Relaxed structures from a DFT study of Mo(NtBu)2(NMe2)2 adsorbed on bare β-Mo2N(001)

They can include metastable forms and reference structures, such as a clean host or a free molecule. Learned potentials proposed many of the starting structures, and made any amorphous part.

A slab (C12H30Mo65N36), relaxed in r2SCAN+rVV10 with the first 48 atoms held:
143
Lattice="12.0144 0 0 0 12.0144 0 0 0 30" pbc="T T F"
Mo 3.004 0 5
Mo 9.011 0 5
Mo 0 3.004 5
Mo 6.007 3.004 5
Mo 3.004 6.007 5
Mo 9.011 6.007 5
Mo 0 9.011 5
Mo 6.007 9.011 5
N 4.505 1.502 5.111
N 10.513 1.502 5.111
N 1.502 4.505 5.111
N 7.509 4.505 5.111
N 4.505 7.509 5.111
N 10.513 7.509 5.111
N 1.502 10.513 5.111
N 7.509 10.513 5.111
Mo 0 0 5.221
Mo 6.007 0 5.221
Mo 3.004 3.004 5.221
Mo 9.011 3.004 5.221
Mo 0 6.007 5.221
Mo 6.007 6.007 5.221
Mo 3.004 9.011 5.221
Mo 9.011 9.011 5.221
Mo 1.502 1.502 6.975
Mo 7.509 1.502 6.975
Mo 4.505 4.505 6.975
Mo 10.513 4.505 6.975
Mo 1.502 7.509 6.975
Mo 7.509 7.509 6.975
Mo 4.505 10.513 6.975
Mo 10.513 10.513 6.975
N 3.004 0 7.085
N 9.011 0 7.085
N 0 3.004 7.085
N 6.007 3.004 7.085
N 3.004 6.007 7.085
N 9.011 6.007 7.085
N 0 9.011 7.085
N 6.007 9.011 7.085
Mo 4.505 1.502 7.196
Mo 10.513 1.502 7.196
Mo 1.502 4.505 7.196
Mo 7.509 4.505 7.196
Mo 4.505 7.509 7.196
Mo 10.513 7.509 7.196
Mo 1.502 10.513 7.196
Mo 7.509 10.513 7.196
Mo 0.02 0.027 9.132
N 1.5 1.507 9.056
N 7.503 1.5 9.058
Mo 2.977 2.999 9.078
N 4.504 4.501 9.058
N 10.502 4.505 9.076
N 1.5 7.512 9.063
N 7.51 7.5 9.076
Mo 3.031 9.029 9.136
N 4.511 10.511 9.058
N 10.517 10.511 9.064
Mo 6.002 11.991 9.063
Mo 8.986 2.996 9.196
Mo 6.002 5.985 9.195
Mo 12.013 6.021 9.185
Mo 9.026 9.009 9.186
Mo 3.005 0 9.294
Mo 9.013 0.004 9.293
Mo 12.006 3.015 9.303
Mo 6.055 3.052 9.283
Mo 3.005 6.007 9.294
Mo 9.014 6.011 9.305
Mo 6.015 9 9.301
Mo 11.976 8.973 9.29
Mo 7.508 10.523 10.947
Mo 4.495 1.485 11.023
Mo 10.51 1.497 10.957
Mo 1.509 4.505 10.955
Mo 7.518 4.515 10.964
Mo 1.477 7.455 11.048
Mo 4.502 7.503 10.958
Mo 10.516 7.513 10.962
Mo 10.452 10.488 11.049
N 6.066 0.005 11.129
Mo 7.58 1.566 11.056
N 3.013 3.065 11.148
Mo 10.537 4.507 11.052
Mo 4.569 4.569 11.055
Mo 7.508 7.535 11.053
Mo 1.518 10.533 11.079
Mo 1.559 1.42 11.214
N 2.997 8.942 11.23
Mo 4.414 10.555 11.216
N 11.949 12.011 11.223
N 9.044 3.05 11.392
N 6.052 6.036 11.391
N 11.993 6.011 11.38
N 9.01 8.99 11.382
Mo 3.043 0.037 13.076
H 0.559 3.979 13.084
H 7.008 9.678 13.137
N 1.649 1.448 13.231
N 4.638 1.61 13.205
N 4.446 10.646 13.232
H 6.702 2.059 13.325
H 5.102 3.671 13.32
H 5.071 8.01 13.326
N 1.475 10.498 13.262
H 6.272 0.319 13.363
H 11.019 1.994 13.368
H 3.362 3.248 13.415
H 2.745 8.842 13.451
H 11.85 11.792 13.457
H 1.012 8.47 13.615
H 11.456 10.065 13.625
C 5.973 1.298 13.697
C 4.351 2.945 13.713
C 1.81 9.202 13.847
C 0.186 10.853 13.851
C 1.061 3.751 14.041
H 2.069 4.158 14.035
C 6.728 10.079 14.126
H 7.117 11.086 14.24
C 0.974 2.229 14.284
C 4.941 8.437 14.334
C 5.199 9.958 14.298
C 11.473 1.948 14.37
H 3.957 8.174 14.708
H 11.241 0.986 14.819
H 6.025 1.351 14.794
H 4.442 2.99 14.808
H 0.502 4.29 14.81
H 1.872 9.27 14.943
H 7.239 9.45 14.86
H 0.261 10.917 14.947
H 10.986 2.722 14.968
H 5.68 7.949 14.973
C 1.604 1.88 15.639
H 2.663 2.139 15.655
C 4.791 10.555 15.652
H 5.019 11.621 15.687
H 1.508 0.807 15.826
H 3.716 10.426 15.809
H 1.108 2.411 16.456
H 5.314 10.066 16.477

A slab (C12H30Mo65N36), relaxed in r2SCAN+rVV10 with the first 48 atoms held:
143
Lattice="12.0144 0 0 0 12.0144 0 0 0 30" pbc="T T F"
Mo 3.004 0 5
Mo 9.011 0 5
Mo 0 3.004 5
Mo 6.007 3.004 5
Mo 3.004 6.007 5
Mo 9.011 6.007 5
Mo 0 9.011 5
Mo 6.007 9.011 5
N 4.505 1.502 5.111
N 10.513 1.502 5.111
N 1.502 4.505 5.111
N 7.509 4.505 5.111
N 4.505 7.509 5.111
N 10.513 7.509 5.111
N 1.502 10.513 5.111
N 7.509 10.513 5.111
Mo 0 0 5.221
Mo 6.007 0 5.221
Mo 3.004 3.004 5.221
Mo 9.011 3.004 5.221
Mo 0 6.007 5.221
Mo 6.007 6.007 5.221
Mo 3.004 9.011 5.221
Mo 9.011 9.011 5.221
Mo 1.502 1.502 6.975
Mo 7.509 1.502 6.975
Mo 4.505 4.505 6.975
Mo 10.513 4.505 6.975
Mo 1.502 7.509 6.975
Mo 7.509 7.509 6.975
Mo 4.505 10.513 6.975
Mo 10.513 10.513 6.975
N 3.004 0 7.085
N 9.011 0 7.085
N 0 3.004 7.085
N 6.007 3.004 7.085
N 3.004 6.007 7.085
N 9.011 6.007 7.085
N 0 9.011 7.085
N 6.007 9.011 7.085
Mo 4.505 1.502 7.196
Mo 10.513 1.502 7.196
Mo 1.502 4.505 7.196
Mo 7.509 4.505 7.196
Mo 4.505 7.509 7.196
Mo 10.513 7.509 7.196
Mo 1.502 10.513 7.196
Mo 7.509 10.513 7.196
N 1.492 1.502 9.077
N 7.508 1.497 9.059
N 4.504 4.509 9.063
N 10.514 4.497 9.077
Mo 6.035 6.025 9.13
N 1.506 7.507 9.063
N 7.514 7.508 9.057
Mo 3.021 9.037 9.122
Mo 9.005 8.986 9.071
N 4.503 10.517 9.056
N 10.507 10.511 9.059
Mo 5.979 12.008 9.082
Mo 3.002 3.017 9.187
Mo 9.007 2.981 9.194
Mo 0.015 6.006 9.187
Mo 11.99 12.008 9.196
Mo 2.996 0.011 9.302
Mo 9.058 0.047 9.284
Mo 0.003 3.006 9.306
Mo 6.009 3.003 9.293
Mo 2.964 5.968 9.289
Mo 9.02 5.997 9.302
Mo 0 9.013 9.294
Mo 6.007 9.011 9.294
Mo 4.514 1.504 10.953
Mo 10.521 1.511 10.964
Mo 4.476 4.449 11.049
Mo 1.504 4.507 10.962
Mo 7.505 4.5 10.957
Mo 10.511 7.519 10.951
Mo 1.5 10.506 10.956
Mo 7.498 10.496 11.029
Mo 1.527 1.499 11.054
Mo 7.569 1.566 11.054
Mo 10.508 4.529 11.054
Mo 1.44 7.479 11.05
Mo 4.52 7.529 11.072
N 9.069 9.017 11.14
Mo 10.584 10.574 11.056
N 6.015 0.063 11.153
N 6.001 5.939 11.221
Mo 7.42 7.554 11.216
N 2.94 9.007 11.21
Mo 4.566 10.437 11.216
N 0.03 0.044 11.392
N 2.981 3.003 11.383
N 9.053 3.03 11.391
N 12.01 5.983 11.382
H 3.679 0.998 13.139
H 9.993 6.646 13.137
Mo 6.037 9.039 13.076
N 7.44 7.635 13.232
N 4.639 10.448 13.233
N 7.625 10.615 13.212
H 8.039 4.994 13.328
N 4.469 7.483 13.255
H 2.006 11.082 13.324
H 6.349 0.243 13.396
H 8.089 0.658 13.366
H 5.743 5.83 13.444
H 2.825 8.769 13.437
H 9.261 9.328 13.386
H 9.686 11.067 13.355
H 4.009 5.452 13.598
H 2.434 7.038 13.589
C 8.956 10.305 13.718
C 7.325 11.945 13.726
C 4.804 6.186 13.836
C 3.172 7.828 13.83
C 4.083 0.717 14.128
C 9.718 7.058 14.123
H 5.094 1.098 14.235
H 10.108 8.065 14.225
C 7.924 5.422 14.336
C 8.189 6.943 14.299
C 2.429 10.954 14.333
C 3.953 11.203 14.3
H 6.943 5.164 14.722
H 2.16 9.973 14.711
H 8.993 10.356 14.816
H 7.375 11.975 14.824
H 3.462 1.232 14.864
H 4.861 6.249 14.933
H 10.229 6.436 14.863
H 3.231 7.883 14.927
H 8.669 4.932 14.966
H 1.945 11.7 14.968
C 7.783 7.541 15.652
H 8.018 8.606 15.688
C 4.544 10.787 15.653
H 5.612 11.012 15.693
H 6.707 7.419 15.807
H 4.411 9.712 15.804
H 8.302 7.048 16.478
H 4.053 11.308 16.48

The free adsorbate (C12H30MoN4), relaxed in r2SCAN+rVV10:
47
C12H30MoN4
Mo -0.014 0.012 -0.72
C -1.305 1.273 2.59
C -1.783 1.768 1.224
C -1.483 3.265 1.074
C -3.288 1.519 1.073
N -1.106 1.065 0.168
H -0.232 1.438 2.696
H -1.5 0.204 2.691
H -1.823 1.801 3.394
H -1.824 3.624 0.102
H -1.99 3.836 1.855
H -0.409 3.443 1.15
H -3.505 0.452 1.153
H -3.636 1.871 0.101
H -3.842 2.048 1.852
C 1.8 -0.935 2.543
C 1.805 -1.713 1.225
C 3.247 -1.908 0.74
C 1.13 -3.077 1.419
N 1.088 -0.991 0.21
H 2.236 0.055 2.398
H 0.779 -0.812 2.904
H 2.379 -1.465 3.303
H 3.259 -2.449 -0.208
H 3.73 -0.941 0.592
H 3.823 -2.477 1.473
H 0.095 -2.941 1.737
H 1.657 -3.66 2.177
H 1.131 -3.638 0.484
C -0.672 -2.466 -2.291
N -1.151 -1.202 -1.772
C -2.536 -0.965 -2.119
H -0.725 -2.489 -3.389
H 0.363 -2.636 -1.997
H -1.281 -3.301 -1.915
H -2.669 -0.913 -3.209
H -2.884 -0.03 -1.685
H -3.176 -1.781 -1.752
C 2.459 0.855 -2.267
N 1.104 1.163 -1.861
C 0.655 2.433 -2.39
H 2.785 -0.086 -1.831
H 3.152 1.647 -1.948
H 2.536 0.776 -3.361
H -0.351 2.661 -2.04
H 0.643 2.424 -3.489
H 1.325 3.247 -2.076

A slab (C12H30Mo65N36), relaxed in rev-vdW-DF2 with the first 48 atoms held:
143
Lattice="12.0456 0 0 0 12.0456 0 0 0 30.078" pbc="T T F"
Mo 3.012 0 5.013
Mo 9.034 0 5.013
Mo 0 3.012 5.013
Mo 6.023 3.012 5.013
Mo 3.012 6.023 5.013
Mo 9.034 6.023 5.013
Mo 0 9.034 5.013
Mo 6.023 9.034 5.013
N 4.517 1.506 5.124
N 10.54 1.506 5.124
N 1.506 4.517 5.124
N 7.529 4.517 5.124
N 4.517 7.529 5.124
N 10.54 7.529 5.124
N 1.506 10.54 5.124
N 7.529 10.54 5.124
Mo 0 0 5.235
Mo 6.023 0 5.235
Mo 3.012 3.012 5.235
Mo 9.034 3.012 5.235
Mo 0 6.023 5.235
Mo 6.023 6.023 5.235
Mo 3.012 9.034 5.235
Mo 9.034 9.034 5.235
Mo 1.506 1.506 6.993
Mo 7.529 1.506 6.993
Mo 4.517 4.517 6.993
Mo 10.54 4.517 6.993
Mo 1.506 7.529 6.993
Mo 7.529 7.529 6.993
Mo 4.517 10.54 6.993
Mo 10.54 10.54 6.993
N 3.012 0 7.103
N 9.034 0 7.103
N 0 3.012 7.103
N 6.023 3.012 7.103
N 3.012 6.023 7.103
N 9.034 6.023 7.103
N 0 9.034 7.103
N 6.023 9.034 7.103
Mo 4.517 1.506 7.215
Mo 10.54 1.506 7.215
Mo 1.506 4.517 7.215
Mo 7.529 4.517 7.215
Mo 4.517 7.529 7.215
Mo 10.54 7.529 7.215
Mo 1.506 10.54 7.215
Mo 7.529 10.54 7.215
N 1.504 1.508 9.084
N 7.526 1.507 9.085
Mo 2.987 3 9.139
N 4.519 4.514 9.085
N 10.536 4.521 9.1
N 1.504 7.531 9.086
N 7.532 7.524 9.1
Mo 3.036 9.048 9.148
N 4.519 10.539 9.084
N 10.542 10.539 9.086
Mo 6.012 12.02 9.143
Mo 0.014 0.025 9.151
Mo 9.021 3.011 9.209
Mo 0 6.036 9.208
Mo 6.023 6.008 9.209
Mo 9.047 9.034 9.207
Mo 3.011 0 9.317
Mo 9.034 0 9.312
Mo 6.057 3.046 9.304
Mo 12.039 3.017 9.32
Mo 3.012 6.023 9.311
Mo 9.035 6.023 9.323
Mo 6.03 9.028 9.32
Mo 12.013 9.002 9.306
Mo 10.534 1.503 10.995
Mo 1.51 4.522 10.992
Mo 7.53 4.519 11
Mo 4.514 7.524 10.993
Mo 10.54 7.528 11
Mo 7.534 10.543 10.994
Mo 4.5 1.49 11.094
Mo 7.587 1.547 11.081
Mo 10.552 4.508 11.085
Mo 4.558 4.578 11.081
Mo 1.47 7.47 11.08
Mo 7.519 7.54 11.085
Mo 10.484 10.505 11.08
Mo 1.525 10.557 11.104
N 6.087 0.007 11.227
N 3.017 3.074 11.221
N 3.006 8.971 11.234
N 11.982 12.039 11.239
Mo 1.563 1.44 11.256
Mo 4.456 10.603 11.255
N 9.046 3.042 11.402
N 6.053 6.036 11.403
N 12.018 6.014 11.401
N 9.027 9.006 11.399
Mo 3.019 0.008 13.126
H 7.027 9.759 13.231
N 1.61 1.415 13.287
N 4.588 1.585 13.282
H 11.03 2.176 13.289
H 0.808 4.029 13.261
H 5.107 8.01 13.319
N 1.456 10.482 13.292
N 4.43 10.648 13.286
H 6.24 0.301 13.466
H 6.645 2.051 13.517
H 3.294 3.232 13.455
H 5.042 3.644 13.523
H 2.748 8.832 13.469
H 11.846 11.765 13.473
H 1.003 8.43 13.585
H 11.451 10.017 13.577
C 5.909 1.268 13.828
C 4.259 2.904 13.826
C 1.793 9.173 13.854
C 0.143 10.809 13.854
C 6.704 10.094 14.241
C 11.401 1.938 14.309
C 1.074 3.678 14.282
C 4.939 8.405 14.344
C 0.89 2.143 14.363
C 5.168 9.937 14.361
H 7.068 11.109 14.424
H 2.081 4.021 14.534
H 11.078 0.932 14.588
H 3.944 8.105 14.686
H 5.896 1.273 14.936
H 4.252 2.889 14.934
H 10.904 2.646 14.99
H 0.374 4.178 14.969
H 5.677 7.907 14.99
H 1.828 9.213 14.961
H 7.208 9.43 14.959
H 0.18 10.837 14.961
C 1.409 1.65 15.727
C 4.709 10.485 15.725
H 1.234 0.569 15.839
H 2.489 1.838 15.82
H 4.924 11.561 15.805
H 3.625 10.337 15.852
H 0.9 2.166 16.557
H 5.222 9.972 16.554

A slab (C12H30Mo65N36), relaxed in vdW-DF2 with the first 48 atoms held:
143
Lattice="12.3616 0 0 0 12.3616 0 0 0 30.867" pbc="T T F"
Mo 3.091 0 5.144
Mo 9.271 0 5.144
Mo 0 3.091 5.144
Mo 6.181 3.091 5.144
Mo 3.091 6.181 5.144
Mo 9.271 6.181 5.144
Mo 0 9.271 5.144
Mo 6.181 9.271 5.144
N 4.635 1.545 5.259
N 10.817 1.545 5.259
N 1.545 4.635 5.259
N 7.726 4.635 5.259
N 4.635 7.726 5.259
N 10.817 7.726 5.259
N 1.545 10.817 5.259
N 7.726 10.817 5.259
Mo 0 0 5.372
Mo 6.181 0 5.372
Mo 3.091 3.091 5.372
Mo 9.271 3.091 5.372
Mo 0 6.181 5.372
Mo 6.181 6.181 5.372
Mo 3.091 9.271 5.372
Mo 9.271 9.271 5.372
Mo 1.545 1.545 7.177
Mo 7.726 1.545 7.177
Mo 4.635 4.635 7.177
Mo 10.817 4.635 7.177
Mo 1.545 7.726 7.177
Mo 7.726 7.726 7.177
Mo 4.635 10.817 7.177
Mo 10.817 10.817 7.177
N 3.091 0 7.29
N 9.271 0 7.29
N 0 3.091 7.29
N 6.181 3.091 7.29
N 3.091 6.181 7.29
N 9.271 6.181 7.29
N 0 9.271 7.29
N 6.181 9.271 7.29
Mo 4.635 1.545 7.404
Mo 10.817 1.545 7.404
Mo 1.545 4.635 7.404
Mo 7.726 4.635 7.404
Mo 4.635 7.726 7.404
Mo 10.817 7.726 7.404
Mo 1.545 10.817 7.404
Mo 7.726 10.817 7.404
Mo 0.017 0.011 9.337
N 7.712 1.544 9.336
N 4.638 4.63 9.331
N 1.543 7.732 9.331
N 10.831 10.818 9.336
Mo 6.164 12.351 9.337
N 1.544 1.541 9.357
Mo 3.06 3.07 9.416
N 10.806 4.632 9.353
Mo 6.189 6.171 9.446
Mo 12.353 6.192 9.445
N 7.736 7.73 9.353
Mo 3.122 9.293 9.416
N 4.636 10.821 9.357
Mo 9.248 3.088 9.458
Mo 9.296 9.274 9.458
Mo 3.09 0.001 9.623
Mo 9.271 0 9.585
Mo 0.007 3.104 9.609
Mo 6.232 3.139 9.589
Mo 3.091 6.181 9.581
Mo 9.271 6.181 9.61
Mo 12.311 9.223 9.589
Mo 6.174 9.258 9.608
Mo 10.836 1.514 11.274
Mo 7.722 4.641 11.302
Mo 1.546 4.664 11.285
Mo 4.635 7.698 11.286
Mo 10.82 7.72 11.302
Mo 7.707 10.848 11.273
Mo 4.655 1.511 11.417
Mo 7.86 1.62 11.384
Mo 10.839 4.618 11.39
Mo 4.676 4.695 11.37
Mo 1.506 7.667 11.37
Mo 7.703 7.744 11.39
Mo 10.683 10.742 11.384
Mo 1.526 10.851 11.417
N 6.246 0.012 11.46
N 12.296 12.35 11.46
Mo 1.69 1.55 11.609
N 3.103 3.192 11.566
N 3.078 9.17 11.566
Mo 4.492 10.813 11.609
N 9.319 3.142 11.723
N 6.212 6.183 11.707
N 12.331 6.179 11.707
N 9.224 9.22 11.723
Mo 3.091 0 13.51
N 1.673 1.46 13.668
N 4.742 1.578 13.675
H 0.875 4.125 13.743
H 5.296 8.236 13.745
N 1.44 10.784 13.676
N 4.508 10.902 13.668
H 6.404 0.279 13.827
H 11.384 2.184 13.761
H 7.157 10.172 13.758
H 12.141 12.084 13.828
H 3.501 3.277 13.887
H 2.68 9.085 13.887
H 6.803 1.997 14.026
H 11.741 10.367 14.026
H 5.234 3.619 14.052
H 0.948 8.744 14.054
C 6.061 1.208 14.246
C 0.121 11.155 14.247
C 4.429 2.899 14.278
C 1.753 9.463 14.279
C 1.175 3.741 14.726
C 5.003 8.622 14.73
C 11.782 1.994 14.766
C 0.971 2.193 14.788
C 5.21 10.17 14.788
C 6.762 10.366 14.763
H 2.195 4.051 14.93
H 3.984 8.314 14.941
H 11.474 1.003 15.084
H 7.072 11.358 15.077
H 6.004 1.122 15.341
H 0.178 11.241 15.341
H 11.308 2.715 15.437
H 4.364 2.823 15.373
H 1.82 9.541 15.374
H 7.236 9.646 15.436
H 0.532 4.226 15.465
H 5.65 8.137 15.465
C 1.511 1.674 16.151
H 2.581 1.866 16.248
H 3.603 10.5 16.25
C 4.674 10.691 16.152
H 4.843 11.766 16.25
H 1.342 0.599 16.251
H 1.003 2.172 16.983
H 5.182 10.194 16.983
